Relaxed crystal structures

Zn2(TeO3)Cl2 (Pccn), relaxed in r2SCAN+D4:
{"group": "Pccn", "cell": {"a": 10.413, "b": 15.444, "c": 7.602}, "sites": [["Zn", "8e", 0.0066, 0.1106, 0.1598], ["Zn", "8e", 0.2382, 0.0258, 0.3971], ["Te", "8e", 0.0272, 0.099, 0.7056], ["Cl", "8e", 0.0866, 0.2115, 0.3362], ["Cl", "8e", 0.2035, 0.623, 0.4223], ["O", "8e", 0.0582, 0.0102, 0.3071], ["O", "8e", 0.0861, 0.0829, 0.9371], ["O", "8e", 0.1897, 0.0572, 0.6417]]}

Zn2(SeO3)Cl2 (Pccn), relaxed in r2SCAN+D4:
{"group": "Pccn", "cell": {"a": 10.188, "b": 15.129, "c": 7.579}, "sites": [["Zn", "8e", -0.0048, 0.1159, 0.1551], ["Zn", "8e", 0.2258, 0.0269, 0.4007], ["Se", "8e", 0.0366, 0.0921, 0.7244], ["Cl", "8e", 0.0886, 0.2048, 0.3455], ["Cl", "8e", 0.2151, 0.6245, 0.4337], ["O", "8e", 0.0483, 0.0066, 0.2932], ["O", "8e", 0.0897, 0.0835, 0.9381], ["O", "8e", 0.1866, 0.0574, 0.6505]]}

ZnSb2O3Cl2 (Pnma), relaxed in r2SCAN+D4:
{"group": "Pnma", "cell": {"a": 17.094, "b": 5.562, "c": 6.448}, "sites": [["Sb", "4c", 0.2421, 0.25, 0.7433], ["Sb", "4c", 0.1155, 0.75, 0.8181], ["Zn", "4c", 0.0899, 0.25, 0.4792], ["Cl", "4c", 0.972, 0.25, 0.6318], ["Cl", "4c", 0.1218, 0.25, 0.1421], ["O", "8d", 0.1591, 0.017, 0.6446], ["O", "4c", 0.2835, 0.25, 0.4615]]}

ZnSb2O3Cl2 (Pnma), relaxed in r2SCAN+rVV10:
{"group": "Pnma", "cell": {"a": 16.98, "b": 5.547, "c": 6.44}, "sites": [["Sb", "4c", 0.2428, 0.25, 0.7459], ["Sb", "4c", 0.1146, 0.75, 0.8193], ["Zn", "4c", 0.0902, 0.25, 0.4794], ["Cl", "4c", 0.9714, 0.25, 0.6328], ["Cl", "4c", 0.1222, 0.25, 0.1416], ["O", "8d", 0.1591, 0.0167, 0.6458], ["O", "4c", 0.2836, 0.25, 0.4627]]}

ZnAs2O3Cl2 (Pnma), relaxed in r2SCAN+D4:
{"group": "Pnma", "cell": {"a": 17.013, "b": 5.189, "c": 6.325}, "sites": [["As", "4c", 0.239, 0.25, 0.6847], ["As", "4c", 0.1332, 0.75, 0.7925], ["Zn", "4c", 0.0831, 0.25, 0.443], ["Cl", "4c", 0.9771, 0.25, 0.6526], ["Cl", "4c", 0.1246, 0.25, 0.1097], ["O", "8d", 0.1638, 0.0102, 0.616], ["O", "4c", 0.2737, 0.25, 0.42]]}

ZnAs2O3Cl2 (P212121), relaxed in r2SCAN+D4:
{"group": "P2_12_12_1", "cell": {"a": 17.113, "b": 5.224, "c": 6.344}, "sites": [["As", "4a", 0.2378, 0.2472, 0.9454], ["As", "4a", 0.135, 0.7544, 0.0556], ["Zn", "4a", 0.0817, 0.3034, 0.6952], ["Cl", "4a", 0.9815, 0.1995, 0.9114], ["Cl", "4a", 0.126, 0.2192, 0.373], ["O", "4a", 0.1658, 0.0053, 0.8772], ["O", "4a", 0.1623, 0.488, 0.8797], ["O", "4a", 0.2726, 0.2623, 0.6818]]}

ZnSb2O3Cl2 (R32), relaxed in r2SCAN+D4:
{"group": "R32", "cell": {"a": 5.296, "c": 19.258}, "sites": [["Zn", "3a", 0, 0, 0], ["Sb", "6c", 0, 0, 0.3939], ["O", "9d", 0.3862, 0, 0], ["Cl", "6c", 0, 0, 0.1211]]}

ZnSb2O3Cl2 (Pnma), relaxed in optB86b-vdW:
{"group": "Pnma", "cell": {"a": 17.378, "b": 5.609, "c": 6.301}, "sites": [["Sb", "4c", 0.2393, 0.25, 0.7509], ["Sb", "4c", 0.1143, 0.75, 0.8196], ["Zn", "4c", 0.0888, 0.25, 0.4754], ["Cl", "4c", 0.9723, 0.25, 0.6342], ["Cl", "4c", 0.1145, 0.25, 0.1245], ["O", "8d", 0.1583, 0.016, 0.6372], ["O", "4c", 0.2833, 0.25, 0.4608]]}

ZnGeCl4 (P21/c), relaxed in r2SCAN+D4:
{"group": "P2_1/c", "cell": {"a": 7.362, "b": 6.407, "c": 13.447, "beta": 95.89}, "sites": [["Zn", "4e", 0.68, 0.3006, 0.9109], ["Ge", "4e", 0.1554, 0.5031, 0.8681], ["Cl", "4e", 0.6706, 0.1857, 0.0719], ["Cl", "4e", 0.7821, 0.6335, 0.9571], ["Cl", "4e", 0.8985, 0.1387, 0.8374], ["Cl", "4e", 0.413, 0.3131, 0.8111]]}

ZnGeCl4 (P21/m), relaxed in r2SCAN+D4:
{"group": "P2_1/m", "cell": {"a": 5.72, "b": 8.771, "c": 6.665, "beta": 95.7}, "sites": [["Zn", "2e", 0.1906, 0.25, 0.1021], ["Ge", "2e", 0.6683, 0.25, 0.7081], ["Cl", "2e", 0.2592, 0.25, 0.7707], ["Cl", "2e", 0.7793, 0.25, 0.0596], ["Cl", "4f", 0.3039, 0.0499, 0.2941]]}

ZnGeClF3 (Pmn21), relaxed in r2SCAN+D4:
{"group": "Pmn2_1", "cell": {"a": 5.995, "b": 8.066, "c": 4.669}, "sites": [["Zn", "2a", 0, 0.0532, 0], ["Ge", "2a", 0, 0.7314, 0.4179], ["Cl", "2a", 0, 0.3055, 0.1812], ["F", "2a", 0, 0.844, 0.7648], ["F", "4b", 0.2052, 0.9015, 0.2704]]}

ZnGeClF3 (Pnma), relaxed in r2SCAN+D4:
{"group": "Pnma", "cell": {"a": 14.499, "b": 5.982, "c": 4.697}, "sites": [["Zn", "4c", 0.278, 0.25, 0.7167], ["Ge", "4c", 0.0996, 0.25, 0.1359], ["Cl", "4c", 0.4181, 0.25, 0.9033], ["F", "4c", 0.163, 0.25, 0.4797], ["F", "8d", 0.1948, 0.0437, 0.987]]}

Bi2ZnO3Cl2 (Pnma), relaxed in r2SCAN+D4:
{"group": "Pnma", "cell": {"a": 17.772, "b": 5.743, "c": 6.08}, "sites": [["Bi", "4c", 0.237, 0.25, 0.7956], ["Bi", "4c", 0.1064, 0.75, 0.8313], ["Zn", "4c", 0.0932, 0.25, 0.4904], ["Cl", "4c", 0.976, 0.25, 0.6371], ["Cl", "4c", 0.1013, 0.25, 0.1205], ["O", "8d", 0.1577, 0.0153, 0.6387], ["O", "4c", 0.2907, 0.25, 0.4936]]}

Zn2(SeO3)Cl2 (P21/c), relaxed in r2SCAN+D4:
{"group": "P2_1/c", "cell": {"a": 7.621, "b": 10.234, "c": 7.629, "beta": 99.43}, "sites": [["Zn", "4e", 0.2293, 0.9888, 0.8924], ["Zn", "4e", 0.0859, 0.2215, 0.6265], ["Se", "4e", 0.1888, 0.0326, 0.3139], ["Cl", "4e", 0.4015, 0.1004, 0.7387], ["Cl", "4e", 0.2252, 0.7794, 0.964], ["O", "4e", 0.0132, 0.0469, 0.7213], ["O", "4e", 0.1962, 0.0905, 0.1045], ["O", "4e", 0.1227, 0.1823, 0.3784]]}

Zn2(TeO3)Cl2 (P21/c), relaxed in r2SCAN+D4:
{"group": "P2_1/c", "cell": {"a": 7.892, "b": 10.428, "c": 7.574, "beta": 98.4}, "sites": [["Zn", "4e", 0.2247, 0.003, 0.8783], ["Zn", "4e", 0.064, 0.2376, 0.6202], ["Te", "4e", 0.1946, 0.0245, 0.331], ["Cl", "4e", 0.4202, 0.0907, 0.7343], ["Cl", "4e", 0.2303, 0.7923, 0.9509], ["O", "4e", 0.0238, 0.0561, 0.7019], ["O", "4e", 0.1834, 0.0865, 0.0966], ["O", "4e", 0.1161, 0.1887, 0.3811]]}

ZnCl2 (P42/nmc), relaxed in r2SCAN+D4:
{"group": "P4_2/nmc", "origin": 1, "cell": {"a": 3.671, "c": 10.697}, "sites": [["Zn", "2a", 0, 0, 0], ["Cl", "4d", 0, 0.5, 0.1258]]}
